Relaxed point defects in GaPZnS (Pmn21)

Each is one defect in a periodic cell, named by the atoms that it adds and removes. Nearby atoms may have rearranged, and its site needn't be the most stable one. Unless it was free, the lattice is the bulk crystal's, which may come from another functional.

Zn in place of one P atom (Ga12P11S12Zn13, charge -3), loosely relaxed in r2SCAN:
48
Lattice="3.8322 -7.6755 5.43 3.8322 -7.6755 -5.43 7.6643 7.6755 0" pbc="T T T"
P 5.751 -6.686 -4.095
S 5.798 -2.958 -4.106
S 9.59 -2.899 -4.048
Ga 5.761 -8.59 -2.76
Ga 9.606 -0.915 -2.752
Zn 9.566 -4.862 -2.714
Zn 5.672 -4.847 -2.696
Ga 5.659 -0.964 -2.686
Zn 9.582 2.82 -2.741
P 7.67 -8.684 -1.416
Zn 3.8 -1.094 -1.402
P 7.706 -0.99 -1.446
P 11.513 -1.002 -1.432
S 3.777 -4.813 -1.309
S 7.647 -4.801 -1.314
S 11.495 -4.796 -1.348
S 7.666 2.87 -1.332
Ga 3.82 -6.772 -0.083
Ga 11.477 -6.754 -0.051
Ga 3.828 0.791 -0.125
Ga 7.694 -14.503 -0.036
Zn 7.684 -10.549 0.006
Zn 11.506 -10.5 -0.031
Ga 7.657 -6.792 -0.008
Zn 7.648 -2.817 -0.005
Zn 11.48 -2.849 -0.035
Ga 7.643 0.874 -0.032
Zn 7.693 4.853 -0.016
Zn 3.839 -2.795 0.084
S 5.704 -10.653 1.289
P 5.703 -6.725 1.263
P 9.607 -6.738 1.282
P 13.419 -6.719 1.278
P 5.746 0.983 1.319
P 9.576 0.955 1.29
S 9.59 -2.91 1.378
S 1.872 -2.941 1.477
S 5.812 -2.949 1.473
Ga 5.816 -8.644 2.682
Zn 5.833 -4.924 2.741
Zn 9.561 -4.895 2.696
Ga 5.747 -0.919 2.663
Ga 9.547 -0.924 2.684
Zn 9.585 2.788 2.733
P 7.638 -0.964 4.008
P 11.463 -1.005 3.959
S 3.865 -4.839 4.096
S 7.724 -4.742 4.122

Zn in place of one P atom (Ga12P11S12Zn13, charge +2, atomic moments summing to 0.6 μB), relaxed in r2SCAN:
48
Lattice="3.8322 -7.6755 5.43 3.8322 -7.6755 -5.43 7.6643 7.6755 0" pbc="T T T"
S 5.801 -2.961 -4.108
P 5.656 -6.658 -4.047
S 9.601 -2.896 -4.038
Ga 5.908 -0.997 -2.931
Ga 9.592 -0.913 -2.766
Ga 5.735 -8.566 -2.709
Zn 5.774 -4.799 -2.658
Zn 9.582 -4.826 -2.699
Zn 9.551 2.832 -2.695
Zn 3.937 -0.808 -1.462
P 7.665 -8.67 -1.418
P 7.681 -1.001 -1.411
P 11.485 -0.989 -1.39
S 7.65 -12.465 -1.328
S 7.683 -4.794 -1.307
S 11.491 -4.782 -1.313
S 3.837 -4.742 -1.314
S 7.665 2.886 -1.315
Ga 7.688 -6.782 -0.064
Ga 7.656 0.908 -0.067
Ga 7.631 -14.412 -0.031
Zn 7.689 -10.514 -0.016
Zn 11.563 -10.516 -0.034
Ga 3.802 -6.774 -0.041
Ga 11.511 -6.762 -0.047
Zn 7.722 -2.845 -0.006
Zn 11.48 -2.843 0.012
Zn 7.649 4.819 -0.006
Ga 3.742 1.07 0.164
Zn 3.826 -3.197 0.35
P 5.771 -6.655 1.285
P 9.589 -6.695 1.281
P 13.401 -6.68 1.313
P 5.764 0.982 1.301
P 9.564 0.991 1.294
S 5.785 -10.556 1.411
S 1.873 -2.866 1.428
S 5.795 -2.865 1.408
S 9.596 -2.906 1.419
Ga 5.487 -8.573 2.504
Ga 9.556 -0.908 2.647
Zn 9.598 -4.872 2.726
Ga 5.751 -0.881 2.701
Zn 9.55 2.812 2.744
Zn 5.74 -4.843 2.759
P 7.676 -0.981 4.01
P 11.472 -0.979 4.043
S 7.668 -4.818 4.101

Zn in place of one P atom (Ga12P11S12Zn13, charge -2, atomic moments summing to 0.6 μB), relaxed in r2SCAN:
48
Lattice="3.8322 -7.6755 5.43 3.8322 -7.6755 -5.43 7.6643 7.6755 0" pbc="T T T"
P 5.722 -6.676 -4.071
S 5.81 -2.957 -4.129
S 9.599 -2.906 -4.036
Ga 9.612 -0.908 -2.762
Ga 5.737 -8.578 -2.731
Zn 5.697 -4.811 -2.695
Zn 9.582 -4.848 -2.696
Ga 5.72 -0.971 -2.749
Zn 9.579 2.832 -2.741
Zn 3.82 -1.052 -1.479
P 7.714 -0.99 -1.457
P 7.665 -8.682 -1.421
P 11.496 -0.981 -1.411
S 7.655 -4.8 -1.318
S 11.506 -4.803 -1.34
S 3.794 -4.717 -1.302
S 7.663 2.871 -1.338
Ga 7.69 -14.495 -0.056
Ga 11.499 -6.779 -0.056
Ga 3.826 -6.734 -0.068
Ga 7.647 0.878 -0.054
Zn 11.534 -10.575 -0.049
Zn 7.678 -10.542 0
Ga 7.663 -6.79 -0.02
Zn 7.651 -2.816 -0.021
Zn 11.449 -2.848 -0.029
Ga 3.833 0.703 0.045
Zn 7.657 4.851 -0.033
Zn 3.816 -2.771 0.155
S 5.691 -10.65 1.278
P 5.716 -6.729 1.267
P 9.617 -6.734 1.263
P 13.43 -6.708 1.277
P 5.777 0.984 1.346
P 9.57 0.974 1.278
S 9.564 -2.923 1.387
S 1.859 -2.907 1.454
S 5.795 -2.928 1.455
Ga 5.766 -8.681 2.655
Zn 5.818 -4.925 2.737
Zn 9.558 -4.911 2.702
Ga 5.762 -0.916 2.692
Ga 9.543 -0.923 2.655
Zn 9.585 2.798 2.726
P 7.661 -1.008 4.015
P 11.447 -1.004 3.951
S 7.707 -4.876 4.138
S 3.861 -4.828 4.089

Zn in place of one Ga atom (Ga11P12S12Zn13, charge -1), relaxed in r2SCAN:
48
Lattice="3.8322 -7.6755 5.43 3.8322 -7.6755 -5.43 7.6643 7.6755 0" pbc="T T T"
P 5.739 -6.69 -4.13
S 5.754 -2.889 -4.013
S 9.586 -2.893 -4.016
Ga 5.762 -8.557 -2.759
Ga 9.578 -0.882 -2.757
Zn 5.754 -4.872 -2.705
Zn 9.586 -4.847 -2.692
Ga 5.745 -0.909 -2.737
Zn 9.566 2.801 -2.709
P 7.671 -8.658 -1.404
P 3.827 -0.982 -1.406
P 7.666 -0.989 -1.405
P 11.501 -0.985 -1.415
S 7.669 -12.432 -1.33
S 3.835 -4.787 -1.302
S 7.671 -4.784 -1.296
S 11.503 -4.79 -1.306
S 7.661 2.882 -1.298
Zn 7.663 -14.436 -0.053
Zn 7.674 -10.52 -0.003
Zn 11.498 -10.506 0.021
Ga 3.83 -6.771 -0.03
Ga 7.661 -6.771 -0.027
Ga 11.512 -6.774 -0.007
Zn 3.828 -2.826 0.018
Zn 7.666 -2.827 0.021
Zn 11.507 -2.831 0.016
Ga 3.818 0.9 0.002
Ga 7.669 0.901 -0.026
Zn 7.656 4.866 -0.006
P 5.748 -6.694 1.308
P 9.578 -6.698 1.305
P 13.423 -6.694 1.297
P 5.759 0.984 1.309
P 9.582 0.983 1.312
S 5.764 -10.576 1.405
S 1.911 -2.883 1.403
S 5.756 -2.883 1.408
S 9.585 -2.906 1.401
Ga 5.726 -8.598 2.692
Zn 9.579 -4.856 2.739
Zn 5.724 -4.846 2.741
Ga 5.756 -0.902 2.694
Ga 9.604 -0.92 2.688
Zn 9.603 2.839 2.737
P 7.673 -0.987 4.024
P 11.493 -0.982 4.011
S 7.665 -4.792 4.128

Ga in place of one S atom (Ga13P12S11Zn12, charge +1), relaxed in r2SCAN:
48
Lattice="3.8322 -7.6755 5.43 3.8322 -7.6755 -5.43 7.6643 7.6755 0" pbc="T T T"
P 5.742 -6.659 -4.102
S 9.621 -2.925 -4.029
Zn 5.963 -4.648 -2.863
Ga 5.772 -0.894 -2.76
Zn 9.233 2.801 -2.85
Ga 5.725 -8.549 -2.705
Zn 9.631 -4.873 -2.692
Ga 9.588 -0.978 -2.721
Ga 4.061 -4.879 -1.467
P 3.818 -0.974 -1.455
P 7.652 -8.666 -1.406
P 7.663 -0.998 -1.405
P 11.483 -1.033 -1.373
S 7.669 -12.467 -1.303
S 7.73 -4.784 -1.312
S 11.523 -4.807 -1.28
S 7.615 2.885 -1.261
Ga 7.676 -14.424 -0.03
Zn 7.685 -10.515 0.001
Zn 11.585 -10.515 -0.029
Ga 3.655 -6.777 -0.023
Ga 7.641 -6.77 -0.041
Ga 11.476 -6.783 -0.02
Zn 11.496 -2.87 0.046
Zn 7.693 -2.839 0.012
Ga 3.82 0.922 -0.021
Ga 7.644 0.865 -0.004
Zn 7.701 4.872 0.029
Zn 3.854 -2.554 0.188
S 9.665 -10.452 1.279
P 5.695 -6.685 1.252
P 9.564 -6.679 1.305
P 13.432 -6.744 1.331
P 5.733 0.961 1.311
S 5.783 -10.58 1.436
S 1.939 -2.892 1.43
S 5.767 -2.909 1.407
S 9.588 -2.893 1.431
P 9.513 0.943 1.378
Ga 5.709 -8.559 2.662
Zn 5.728 -4.891 2.725
Zn 9.533 -4.851 2.73
Ga 5.745 -0.906 2.711
Ga 9.566 -0.927 2.72
Zn 9.585 2.808 2.754
P 7.666 -0.996 4.034
P 11.497 -0.973 4.035
S 7.647 -4.802 4.11

Ga in place of one S atom (Ga13P12S11Zn12, charge +3), relaxed in r2SCAN:
48
Lattice="3.8322 -7.6755 5.43 3.8322 -7.6755 -5.43 7.6643 7.6755 0" pbc="T T T"
P 5.717 -6.716 -4.103
S 9.596 -2.882 -4.01
S 5.759 -2.834 -4.02
Zn 6.199 -4.762 -2.924
Ga 5.798 -8.623 -2.701
Zn 9.636 -4.821 -2.678
Ga 9.521 -0.961 -2.724
Ga 5.763 -0.871 -2.717
Ga 3.819 -5.957 -2.284
P 7.691 -8.655 -1.381
P 7.649 -0.976 -1.374
P 11.493 -0.976 -1.421
P 3.825 -0.945 -1.401
S 7.665 -12.44 -1.289
S 7.727 -4.777 -1.259
S 11.525 -4.753 -1.277
S 7.602 2.921 -1.273
Ga 7.658 -14.417 -0.096
Zn 7.687 -10.504 0.018
Zn 11.526 -10.455 0.027
Ga 7.691 -6.775 -0.019
Ga 11.434 -6.729 -0.038
Zn 7.667 -2.804 0.042
Ga 7.65 0.917 -0.032
Ga 3.888 0.978 -0.042
Zn 7.663 4.883 0.036
Zn 11.47 -2.842 0.069
Ga 3.833 -6.99 0.225
Zn 3.848 -2.472 0.28
P 9.578 -6.659 1.349
P 13.439 -6.708 1.333
P 5.796 -6.644 1.333
P 5.762 1.012 1.332
P 9.543 1.009 1.342
S 5.765 -10.499 1.396
S 1.915 -2.896 1.427
S 5.768 -2.872 1.436
S 9.572 -2.859 1.428
Zn 12.948 -4.753 2.488
Ga 5.73 -8.544 2.724
Ga 5.766 -0.873 2.709
Ga 9.569 -0.897 2.71
Zn 5.727 -4.811 2.771
Zn 9.507 -4.806 2.752
Zn 9.595 2.84 2.774
P 11.486 -0.977 4.03
P 7.671 -0.949 4.048
S 7.629 -4.737 4.153

Ga in place of one S atom (Ga13P12S11Zn12, charge +5), loosely relaxed in r2SCAN:
48
Lattice="3.8322 -7.6755 5.43 3.8322 -7.6755 -5.43 7.6643 7.6755 0" pbc="T T T"
P 5.716 -6.761 -4.133
S 9.597 -2.873 -4.027
S 5.741 -2.828 -4.007
Zn 6.21 -4.753 -2.955
Zn 9.121 2.952 -2.911
Ga 5.864 -8.7 -2.708
Zn 9.616 -4.782 -2.676
Ga 9.455 -1.001 -2.727
Ga 5.764 -0.859 -2.718
Ga 3.848 -6.495 -2.615
P 7.721 -8.647 -1.355
P 7.626 -0.972 -1.357
P 11.492 -0.967 -1.438
P 3.832 -0.92 -1.386
S 7.664 -12.42 -1.293
P 11.524 -8.574 -1.334
S 7.709 -4.773 -1.273
S 11.52 -4.692 -1.294
S 7.606 2.926 -1.263
Ga 7.643 -14.403 -0.173
Ga 11.329 -6.644 -0.068
Ga 3.973 1.017 -0.082
Zn 7.688 -10.502 0.027
Ga 7.664 -6.751 -0.026
Zn 7.657 -2.808 0.041
Ga 7.643 0.928 -0.034
Zn 7.675 4.889 0.043
Zn 11.503 -10.435 0.051
Zn 11.481 -2.863 0.149
Ga 3.817 -7.04 0.319
Zn 3.895 -2.436 0.312
P 13.452 -6.696 1.341
P 5.788 -6.639 1.345
S 5.779 -10.488 1.415
P 9.543 -6.626 1.374
S 1.936 -2.919 1.412
S 9.561 -2.845 1.43
P 5.781 1.044 1.355
P 9.521 1.019 1.351
S 5.806 -2.845 1.48
Ga 5.74 -8.532 2.748
Ga 9.559 -0.895 2.719
Ga 5.775 -0.845 2.721
Zn 5.723 -4.796 2.778
Zn 9.502 -4.771 2.779
Zn 9.604 2.848 2.783
P 11.485 -0.989 4.023
S 7.623 -4.696 4.163

Ga in place of one S atom (Ga13P12S11Zn12, charge -1, atomic moments summing to 1.1 μB), relaxed in r2SCAN:
48
Lattice="3.8322 -7.6755 5.43 3.8322 -7.6755 -5.43 7.6643 7.6755 0" pbc="T T T"
P 5.758 -6.661 -4.114
S 9.609 -2.916 -4.033
Ga 5.758 -0.907 -2.751
Ga 5.716 -8.559 -2.725
Zn 9.609 -4.867 -2.692
Zn 5.813 -4.731 -2.744
Ga 9.592 -0.932 -2.746
Zn 9.498 2.822 -2.73
P 7.649 -8.654 -1.405
Ga 3.887 -4.752 -1.369
P 3.844 -0.96 -1.416
P 7.669 -0.993 -1.408
P 11.473 -1.037 -1.394
S 7.67 -12.463 -1.306
S 7.724 -4.784 -1.304
S 11.52 -4.816 -1.305
S 7.624 2.878 -1.301
Ga 3.738 -6.739 -0.089
Ga 7.671 -14.436 -0.014
Zn 7.664 -10.502 0.018
Zn 11.538 -10.504 -0.005
Ga 7.627 -6.765 -0.02
Ga 11.485 -6.785 -0.027
Zn 11.487 -2.858 0.009
Zn 3.877 -2.762 0.038
Zn 7.668 -2.837 0.022
Ga 3.82 0.91 -0.034
Ga 7.669 0.89 -0.01
Zn 7.708 4.842 0.02
S 9.636 -10.5 1.327
P 5.703 -6.719 1.294
P 9.567 -6.689 1.303
P 13.402 -6.713 1.304
P 9.563 0.938 1.347
P 5.742 0.97 1.305
S 5.733 -10.551 1.383
S 1.944 -2.87 1.428
S 5.774 -2.875 1.439
S 9.588 -2.896 1.423
Ga 5.754 -8.583 2.682
Zn 5.737 -4.876 2.705
Zn 9.545 -4.856 2.734
Ga 5.745 -0.902 2.708
Ga 9.57 -0.915 2.714
Zn 9.591 2.817 2.715
P 7.661 -0.992 4.035
P 11.502 -0.983 4.034
S 7.647 -4.784 4.119

Ga in place of one S atom (Ga13P12S11Zn12, charge -3), loosely relaxed in r2SCAN:
48
Lattice="3.8322 -7.6755 5.43 3.8322 -7.6755 -5.43 7.6643 7.6755 0" pbc="T T T"
P 5.769 -6.684 -4.12
S 5.77 -2.871 -4.064
S 9.571 -2.896 -4.01
Ga 5.665 -8.545 -2.69
Zn 9.597 -4.861 -2.679
Ga 5.717 -0.948 -2.722
Ga 9.564 -0.887 -2.726
Zn 5.688 -4.86 -2.623
Zn 9.591 2.834 -2.648
P 7.625 -8.649 -1.378
P 7.64 -0.993 -1.387
P 11.426 -0.99 -1.366
S 7.644 -12.466 -1.281
S 7.749 -4.801 -1.268
S 11.506 -4.819 -1.294
Ga 3.801 -4.628 -1.342
P 3.848 -1.022 -1.349
S 7.545 2.871 -1.301
Ga 3.812 -6.615 -0.145
Ga 3.811 0.873 -0.056
Ga 7.647 -14.453 0.025
Zn 11.481 -10.482 0.026
Ga 7.617 -6.768 0.026
Ga 11.468 -6.799 -0.017
Zn 7.618 -2.848 0.034
Zn 11.435 -2.829 -0.008
Ga 7.665 0.91 0.004
Zn 7.674 4.822 0.022
Zn 7.628 -10.501 0.056
Zn 3.822 -2.88 0.117
P 5.704 -6.75 1.349
P 9.558 -6.715 1.336
P 13.351 -6.692 1.307
P 5.727 0.974 1.316
P 9.586 0.955 1.327
S 5.658 -10.537 1.352
S 9.549 -2.904 1.435
S 5.773 -2.853 1.51
S 1.868 -2.835 1.494
Ga 5.777 -8.622 2.721
Zn 5.712 -4.881 2.721
Ga 5.726 -0.891 2.731
Ga 9.556 -0.893 2.706
Zn 9.575 2.819 2.71
Zn 9.494 -4.867 2.759
P 7.644 -0.984 4.042
P 11.485 -0.989 4.045
S 7.603 -4.766 4.152

Ga in place of one S atom (Ga13P12S11Zn12, charge +2, atomic moments summing to 0.6 μB), loosely relaxed in r2SCAN:
48
Lattice="3.8322 -7.6755 5.43 3.8322 -7.6755 -5.43 7.6643 7.6755 0" pbc="T T T"
P 5.749 -6.737 -4.109
P 9.636 0.977 -4.051
S 9.602 -2.894 -4.006
Zn 6.103 -4.751 -2.939
Ga 5.763 -8.618 -2.693
Zn 9.609 -4.847 -2.682
Ga 9.572 -0.958 -2.699
Ga 5.776 -0.878 -2.735
Ga 3.832 -5.398 -2.005
P 7.681 -8.66 -1.388
P 3.833 -0.984 -1.429
P 7.661 -0.981 -1.384
P 11.5 -1.045 -1.396
S 7.667 -12.458 -1.286
S 7.689 -4.778 -1.281
S 11.516 -4.796 -1.283
S 7.604 2.915 -1.263
Ga 7.677 -14.42 -0.046
Zn 7.69 -10.513 0.008
Zn 11.559 -10.486 0
Ga 7.662 -6.774 -0.021
Ga 11.477 -6.747 -0.004
Zn 11.459 -2.865 0.044
Zn 7.669 -2.814 0.033
Ga 3.866 0.921 -0.028
Ga 7.668 0.897 -0.013
Zn 7.672 4.89 0.041
Ga 3.799 -6.881 0.06
Zn 3.85 -2.509 0.26
P 5.751 -6.666 1.309
P 9.575 -6.663 1.33
P 5.762 0.989 1.321
P 9.564 0.981 1.339
S 5.754 -10.502 1.385
S 9.628 -10.488 1.355
S 1.923 -2.912 1.426
S 5.771 -2.883 1.44
S 9.572 -2.882 1.432
Zn 12.93 -4.745 2.479
Ga 5.721 -8.542 2.706
Ga 5.77 -0.877 2.726
Ga 9.578 -0.903 2.701
Zn 5.727 -4.847 2.756
Zn 9.505 -4.826 2.753
Zn 9.592 2.811 2.766
P 11.488 -0.968 4.037
S 7.633 -4.782 4.148
P 7.689 -0.962 4.055

Ga in place of one S atom (Ga13P12S11Zn12, charge -2, atomic moments summing to 0.6 μB), loosely relaxed in r2SCAN:
48
Lattice="3.8322 -7.6755 5.43 3.8322 -7.6755 -5.43 7.6643 7.6755 0" pbc="T T T"
P 5.756 -6.664 -4.085
S 5.774 -2.868 -4.065
S 9.57 -2.895 -4.002
Ga 5.689 -8.566 -2.704
Zn 9.61 -4.868 -2.684
Ga 5.733 -0.94 -2.74
Ga 9.565 -0.886 -2.727
Zn 5.793 -4.802 -2.593
Zn 9.484 2.914 -2.604
P 7.632 -8.663 -1.384
Ga 3.813 -4.734 -1.398
P 3.839 -0.986 -1.383
P 7.641 -0.992 -1.391
P 11.444 -1.019 -1.385
S 7.646 -12.464 -1.274
S 7.777 -4.8 -1.254
S 11.514 -4.821 -1.299
S 7.51 2.88 -1.275
Ga 3.815 -6.689 -0.106
Ga 7.644 -14.434 0.038
Zn 11.492 -10.492 0.022
Ga 7.626 -6.78 0.02
Ga 11.483 -6.788 -0.008
Zn 3.793 -2.805 0.042
Zn 7.637 -2.838 0.035
Zn 11.43 -2.842 -0.003
Ga 3.797 0.891 -0.024
Ga 7.661 0.899 0.004
Zn 7.658 4.836 0.032
Zn 7.627 -10.503 0.06
P 5.709 -6.743 1.344
P 9.563 -6.711 1.328
P 13.365 -6.652 1.349
P 9.582 0.943 1.333
P 5.728 0.965 1.318
S 5.656 -10.523 1.366
S 5.732 -2.888 1.447
S 9.552 -2.902 1.443
S 1.895 -2.873 1.453
Ga 5.748 -8.605 2.717
Zn 5.702 -4.883 2.727
Ga 5.722 -0.913 2.714
Ga 9.555 -0.9 2.715
Zn 9.583 2.801 2.724
Zn 9.479 -4.869 2.751
P 7.642 -0.99 4.042
S 7.596 -4.781 4.15
P 11.48 -0.974 4.062

Ga in place of one P atom (Ga13P11S12Zn12, charge -2), loosely relaxed in r2SCAN:
48
Lattice="3.8322 -7.6755 5.43 3.8322 -7.6755 -5.43 7.6643 7.6755 0" pbc="T T T"
P 5.744 -6.66 -4.087
S 5.788 -2.919 -4.074
S 9.593 -2.879 -4.032
Ga 5.755 -8.575 -2.755
Zn 5.699 -4.822 -2.679
Zn 9.578 -4.835 -2.696
Ga 5.709 -0.918 -2.727
Ga 9.6 -0.894 -2.746
Zn 9.574 2.845 -2.72
P 7.667 -8.663 -1.415
Ga 3.823 -1.055 -1.378
P 7.696 -0.973 -1.435
P 11.507 -0.989 -1.421
S 7.689 -12.486 -1.314
S 3.793 -4.813 -1.298
S 7.658 -4.776 -1.301
S 11.498 -4.778 -1.321
S 7.662 2.896 -1.316
Ga 3.824 -6.771 -0.054
Ga 3.826 0.873 -0.064
Ga 7.683 -14.472 -0.023
Zn 7.679 -10.517 0.016
Zn 11.507 -10.483 -0.005
Ga 7.658 -6.772 -0.015
Ga 11.485 -6.745 -0.044
Zn 7.649 -2.8 0.01
Zn 11.483 -2.831 -0.008
Ga 7.65 0.9 -0.031
Zn 7.688 4.871 0.001
Zn 3.837 -2.839 0.076
S 5.718 -10.607 1.331
P 5.717 -6.692 1.282
P 9.602 -6.694 1.284
P 13.413 -6.688 1.293
P 5.753 1.012 1.324
P 9.576 0.982 1.3
S 9.585 -2.886 1.397
S 1.889 -2.92 1.465
S 5.792 -2.918 1.466
Ga 5.779 -8.602 2.681
Zn 9.562 -4.862 2.72
Ga 5.746 -0.895 2.671
Ga 9.552 -0.899 2.689
Zn 9.583 2.811 2.748
Zn 5.807 -4.881 2.751
P 7.644 -0.957 4.016
P 11.465 -0.98 3.981
S 7.705 -4.738 4.139

Ga in place of one P atom (Ga13P11S12Zn12, charge -1, atomic moments summing to 0.6 μB), loosely relaxed in r2SCAN:
48
Lattice="3.8322 -7.6755 5.43 3.8322 -7.6755 -5.43 7.6643 7.6755 0" pbc="T T T"
P 5.725 -6.651 -4.079
S 5.793 -2.918 -4.086
S 9.586 -2.888 -4.02
Ga 5.772 -0.922 -2.771
Ga 9.605 -0.892 -2.756
Ga 5.747 -8.545 -2.723
Zn 5.716 -4.801 -2.685
Zn 9.578 -4.826 -2.676
Zn 9.577 2.831 -2.721
Ga 3.839 -0.985 -1.453
P 7.667 -8.665 -1.406
P 7.709 -0.968 -1.434
P 11.498 -0.965 -1.407
S 7.687 -12.472 -1.332
S 7.653 -4.783 -1.299
S 11.505 -4.778 -1.324
S 3.81 -4.748 -1.293
S 7.669 2.897 -1.32
Ga 7.688 -14.461 -0.052
Zn 7.68 -10.52 0.012
Zn 11.519 -10.528 -0.016
Ga 3.837 -6.753 -0.026
Ga 7.669 -6.775 -0.016
Ga 11.504 -6.753 -0.048
Zn 7.653 -2.803 -0.008
Zn 11.463 -2.828 -0.017
Ga 7.656 0.908 -0.039
Zn 7.646 4.861 -0.003
Zn 3.786 -2.865 0.137
Ga 3.842 0.853 0.05
S 5.706 -10.625 1.32
P 5.743 -6.721 1.31
P 9.614 -6.689 1.277
P 13.432 -6.692 1.283
P 9.576 0.994 1.299
S 5.765 -2.884 1.433
S 9.569 -2.891 1.393
P 5.778 1.015 1.35
S 1.869 -2.874 1.452
Ga 5.718 -8.69 2.667
Zn 5.794 -4.878 2.736
Zn 9.575 -4.863 2.719
Ga 5.753 -0.886 2.701
Ga 9.542 -0.902 2.669
Zn 9.58 2.824 2.738
P 7.658 -0.982 4.026
P 11.443 -0.992 3.983
S 7.695 -4.812 4.133

Ga in place of one Zn atom (Ga13P12S12Zn11, charge +1), loosely relaxed in r2SCAN:
48
Lattice="3.8322 -7.6755 5.43 3.8322 -7.6755 -5.43 7.6643 7.6755 0" pbc="T T T"
P 5.734 -6.678 -4.117
S 5.751 -2.889 -4.024
S 9.593 -2.894 -4.026
Ga 5.779 -0.919 -2.759
Ga 9.583 -0.911 -2.755
Ga 5.758 -8.552 -2.73
Zn 5.779 -4.828 -2.7
Zn 9.587 -4.841 -2.694
Zn 9.542 2.835 -2.715
P 7.666 -8.665 -1.404
P 3.831 -0.978 -1.413
P 7.671 -0.989 -1.408
P 11.497 -0.984 -1.417
S 7.669 -12.463 -1.305
S 3.837 -4.758 -1.289
S 7.674 -4.801 -1.301
S 11.504 -4.784 -1.312
S 7.663 2.885 -1.306
Ga 7.652 -14.443 -0.032
Zn 7.667 -10.509 0.016
Zn 11.501 -10.511 0.016
Ga 3.827 -6.796 -0.002
Ga 7.666 -6.777 -0.023
Ga 11.492 -6.771 -0.034
Ga 3.831 -2.824 0.005
Zn 7.684 -2.843 -0.008
Zn 11.488 -2.831 0.015
Ga 3.824 0.933 0
Ga 7.66 0.903 -0.035
Zn 7.644 4.842 -0.006
P 5.751 -6.701 1.313
P 9.579 -6.694 1.311
P 13.409 -6.692 1.308
P 5.75 0.994 1.305
P 9.572 0.979 1.309
S 5.751 -10.569 1.402
S 1.951 -2.886 1.387
S 5.713 -2.888 1.381
S 9.575 -2.901 1.403
Ga 5.719 -8.607 2.672
Zn 5.733 -4.871 2.745
Zn 9.579 -4.85 2.734
Ga 5.743 -0.874 2.699
Ga 9.574 -0.92 2.677
Zn 9.589 2.806 2.746
P 7.664 -0.993 4.017
P 11.487 -0.983 4.02
S 7.659 -4.795 4.118

Ga in place of one Zn atom (Ga13P12S12Zn11, charge -1), loosely relaxed in r2SCAN:
48
Lattice="3.8322 -7.6755 5.43 3.8322 -7.6755 -5.43 7.6643 7.6755 0" pbc="T T T"
P 5.764 -6.692 -4.182
S 5.731 -2.879 -4.064
S 9.483 -2.871 -4.031
Zn 5.798 -4.851 -2.79
Ga 9.584 -0.881 -2.765
Zn 9.542 2.84 -2.769
Ga 5.68 -8.524 -2.738
Zn 9.566 -4.82 -2.707
Ga 5.692 -0.942 -2.704
S 3.838 -4.988 -1.566
P 7.658 -8.628 -1.46
P 11.465 -0.971 -1.38
P 7.672 -0.944 -1.434
S 7.661 -12.423 -1.348
S 7.663 -4.762 -1.309
S 11.465 -4.809 -1.281
P 3.835 -1.194 -1.305
S 7.66 2.928 -1.333
Ga 7.658 -14.404 -0.06
Ga 3.853 0.781 -0.051
Zn 7.663 -10.47 -0.031
Zn 11.447 -10.529 -0.031
Ga 7.649 -6.76 -0.04
Ga 11.48 -6.781 0.007
Ga 3.818 -6.749 -0.04
Zn 7.816 -2.773 -0.016
Zn 11.545 -2.832 -0.006
Ga 7.663 0.943 -0.05
Zn 7.522 4.909 -0.02
Ga 3.871 -3.424 0.466
P 5.749 -6.671 1.319
P 9.553 -6.714 1.328
P 13.406 -6.682 1.279
P 5.76 1.015 1.296
P 9.565 1.04 1.294
S 5.777 -10.542 1.381
S 9.685 -2.875 1.412
S 1.553 -2.801 1.528
S 6.158 -2.78 1.568
Ga 5.804 -8.588 2.727
Zn 5.772 -4.789 2.702
Zn 9.562 -4.843 2.726
Ga 9.573 -0.863 2.657
Ga 5.81 -0.836 2.707
Zn 9.531 2.892 2.717
P 11.482 -0.938 3.985
S 7.678 -4.86 4.142
P 7.686 -0.955 4.052
